Relaxed structures from a DFT study of CH3N(CH3)CHCHN(CH3)CH3 adsorbed on Co(0001)

They can include metastable forms and reference structures, such as a clean host or a free molecule. Learned potentials proposed many of the starting structures, and made any amorphous part.

A slab (C6Co64H14N2, net moment 102.9 μB), relaxed in rev-vdW-DF2 with the first 32 atoms held:
86
Lattice="9.913 0 0 -4.9565 8.5849 0 0 0 22.5" pbc="T T F"
Co 0 1.431 6
Co 2.478 1.431 6
Co 4.957 1.431 6
Co 7.435 1.431 6
Co -1.239 3.577 6
Co 1.239 3.577 6
Co 3.717 3.577 6
Co 6.196 3.577 6
Co -2.478 5.723 6
Co 0 5.723 6
Co 2.478 5.723 6
Co 4.957 5.723 6
Co -3.717 7.87 6
Co -1.239 7.87 6
Co 1.239 7.87 6
Co 3.717 7.87 6
Co 1.239 0.715 8.001
Co 3.717 0.715 8.001
Co 6.196 0.715 8.001
Co 8.674 0.715 8.001
Co 0 2.862 8.001
Co 2.478 2.862 8.001
Co 4.957 2.862 8.001
Co 7.435 2.862 8.001
Co -1.239 5.008 8.001
Co 1.239 5.008 8.001
Co 3.717 5.008 8.001
Co 6.196 5.008 8.001
Co -2.478 7.154 8.001
Co 0 7.154 8.001
Co 2.478 7.154 8.001
Co 4.957 7.154 8.001
Co -0.007 1.42 10.039
Co 2.483 1.433 10.01
Co 4.965 1.447 10.042
Co 1.245 3.584 10.021
Co 3.74 3.573 10.044
Co -2.47 5.718 10.027
Co 0.002 5.718 10.037
Co 2.482 5.724 10.029
Co 4.96 5.717 10.023
Co -3.709 7.861 10.025
Co -1.23 7.863 10.024
Co 1.243 7.871 10.03
Co 7.46 1.425 10.087
Co 6.203 3.549 10.07
Co -1.261 3.566 10.052
Co 3.726 7.885 10.051
Co 1.271 0.702 11.938
Co 3.69 0.694 11.933
Co 0.024 2.891 11.934
Co 2.469 2.865 11.943
Co 6.215 5.031 11.946
Co 6.163 0.699 11.972
Co -1.237 5.011 11.978
Co 1.244 5.019 11.98
Co 3.708 5.032 11.96
Co -2.467 7.149 11.976
Co -0.006 7.142 11.975
Co 2.479 7.149 11.96
Co 4.976 7.137 11.965
Co 8.75 0.691 12.109
Co 7.474 2.826 12.136
Co 4.914 2.9 12.079
C 6.383 1.967 13.714
H 6.12 0.865 13.797
C 7.742 2.284 14.063
N 5.226 2.751 14.149
N 8.677 1.155 14.207
H 0.383 2.531 14.245
H 6.276 4.587 14.324
H 4.03 1.017 14.399
H 2.348 8.153 14.627
H 0.791 0.861 14.735
H 7.957 3.119 14.742
C 0.024 1.646 14.799
C 4.258 1.955 14.928
C 5.534 3.99 14.879
H 3.329 2.533 15.027
H 4.611 4.58 14.961
C 8.187 0.05 15.066
H 4.023 7.877 15.125
H 4.667 1.726 15.932
H -0.138 1.929 15.859
H 5.924 3.761 15.89
H 7.949 0.426 16.081

A slab (C6Co64H14N2, net moment 103 μB), relaxed in rev-vdW-DF2 with the first 32 atoms held:
86
Lattice="9.913 0 0 -4.9565 8.5849 0 0 0 22.5" pbc="T T F"
Co 0 1.431 6
Co 2.478 1.431 6
Co 4.957 1.431 6
Co 7.435 1.431 6
Co -1.239 3.577 6
Co 1.239 3.577 6
Co 3.717 3.577 6
Co 6.196 3.577 6
Co -2.478 5.723 6
Co 0 5.723 6
Co 2.478 5.723 6
Co 4.957 5.723 6
Co -3.717 7.87 6
Co -1.239 7.87 6
Co 1.239 7.87 6
Co 3.717 7.87 6
Co 1.239 0.715 8.001
Co 3.717 0.715 8.001
Co 6.196 0.715 8.001
Co 8.674 0.715 8.001
Co 0 2.862 8.001
Co 2.478 2.862 8.001
Co 4.957 2.862 8.001
Co 7.435 2.862 8.001
Co -1.239 5.008 8.001
Co 1.239 5.008 8.001
Co 3.717 5.008 8.001
Co 6.196 5.008 8.001
Co -2.478 7.154 8.001
Co 0 7.154 8.001
Co 2.478 7.154 8.001
Co 4.957 7.154 8.001
Co 4.959 1.43 10.033
Co 7.441 1.436 10.03
Co 1.245 3.569 10.029
Co 3.722 3.569 10.031
Co 6.2 3.577 10.039
Co -0.008 5.703 10.04
Co 2.484 5.72 10.025
Co 4.962 5.717 10.017
Co -1.245 7.857 10.031
Co 1.251 7.872 10.017
Co 3.72 7.875 10.021
Co 0.022 1.417 10.056
Co 2.467 1.416 10.057
Co -1.234 3.593 10.06
Co -2.455 5.723 10.063
Co -3.696 7.874 10.065
Co 4.909 7.138 11.92
Co 0.051 7.16 11.915
Co 3.748 0.705 11.953
Co 6.205 0.721 11.977
Co 8.655 0.724 11.963
Co 0.007 2.864 11.972
Co 2.489 2.865 11.964
Co 4.957 2.861 11.98
Co 7.432 2.855 11.97
Co 1.262 4.995 11.957
Co 3.713 4.997 11.972
Co 6.174 5.01 11.955
Co 2.479 7.15 11.964
Co 1.215 0.71 12.123
Co -1.215 5.011 12.128
Co -2.478 7.163 12.084
C -2.574 6.449 13.965
C -2.384 7.875 13.967
N 1.481 0.242 14.218
N -1.486 5.494 14.218
H 6.376 6.041 14.289
H 0.124 6.893 14.296
H 4.827 7.429 14.296
H -1.424 8.282 14.301
H 2.85 1.828 14.524
H 7.055 3.91 14.526
C -0.304 6.066 14.887
C -4.656 8.254 14.887
H 9.441 0.447 14.957
C 1.966 1.391 15.012
H 1.179 2.156 15.043
C -1.975 4.349 15.015
H 0.468 5.288 14.955
H -1.188 3.584 15.054
H -0.569 6.43 15.9
H -4.391 7.888 15.899
H 2.223 1.07 16.041
H -2.236 4.675 16.041

A slab (C6Co64H14N2, net moment 103 μB), relaxed in rev-vdW-DF2 with the first 32 atoms held:
86
Lattice="9.913 0 0 -4.9565 8.5849 0 0 0 22.5" pbc="T T F"
Co 0 1.431 6
Co 2.478 1.431 6
Co 4.957 1.431 6
Co 7.435 1.431 6
Co -1.239 3.577 6
Co 1.239 3.577 6
Co 3.717 3.577 6
Co 6.196 3.577 6
Co -2.478 5.723 6
Co 0 5.723 6
Co 2.478 5.723 6
Co 4.957 5.723 6
Co -3.717 7.87 6
Co -1.239 7.87 6
Co 1.239 7.87 6
Co 3.717 7.87 6
Co 1.239 0.715 8.001
Co 3.717 0.715 8.001
Co 6.196 0.715 8.001
Co 8.674 0.715 8.001
Co 0 2.862 8.001
Co 2.478 2.862 8.001
Co 4.957 2.862 8.001
Co 7.435 2.862 8.001
Co -1.239 5.008 8.001
Co 1.239 5.008 8.001
Co 3.717 5.008 8.001
Co 6.196 5.008 8.001
Co -2.478 7.154 8.001
Co 0 7.154 8.001
Co 2.478 7.154 8.001
Co 4.957 7.154 8.001
Co 0.007 1.431 10.029
Co 2.488 1.426 10.038
Co 4.96 1.426 10.028
Co 7.443 1.425 10.023
Co 1.248 3.577 10.029
Co 3.722 3.57 10.025
Co 6.201 3.57 10.026
Co -2.458 5.714 10.041
Co 2.485 5.74 10.041
Co 4.967 5.726 10.012
Co -3.709 7.876 10.023
Co 3.708 7.865 10.043
Co -1.234 3.593 10.053
Co -0.013 5.717 10.087
Co 1.245 7.842 10.072
Co -1.205 7.861 10.054
Co 6.183 0.737 11.948
Co 3.756 4.985 11.935
Co 6.174 4.995 11.94
Co -2.495 7.184 11.937
Co 4.975 7.157 11.945
Co 1.241 0.726 11.981
Co 3.724 0.72 11.98
Co 8.689 0.738 11.96
Co 2.493 2.85 11.976
Co 7.426 2.844 11.965
Co 0.01 2.854 11.961
Co 4.956 2.856 11.976
Co 1.279 4.991 11.969
Co -1.307 4.983 12.109
Co -0.033 7.119 12.135
Co 2.529 7.19 12.079
C 1.07 6.257 13.711
H 1.331 5.155 13.792
C -0.291 6.574 14.059
N -1.227 5.447 14.208
H -2.843 6.824 14.249
N 2.226 7.036 14.152
H 6.137 0.288 14.327
H 3.422 5.301 14.392
H 0.138 3.85 14.614
H 6.662 5.156 14.747
H -0.502 7.411 14.735
C -2.483 5.941 14.805
C 3.193 6.236 14.928
C 1.918 8.273 14.884
H 7.798 0.275 14.974
H 4.122 6.814 15.032
H -1.533 3.587 15.132
C -0.735 4.339 15.063
H 2.781 5.999 15.929
H -2.315 6.227 15.863
H 1.52 8.041 15.893
H -0.484 4.715 16.075
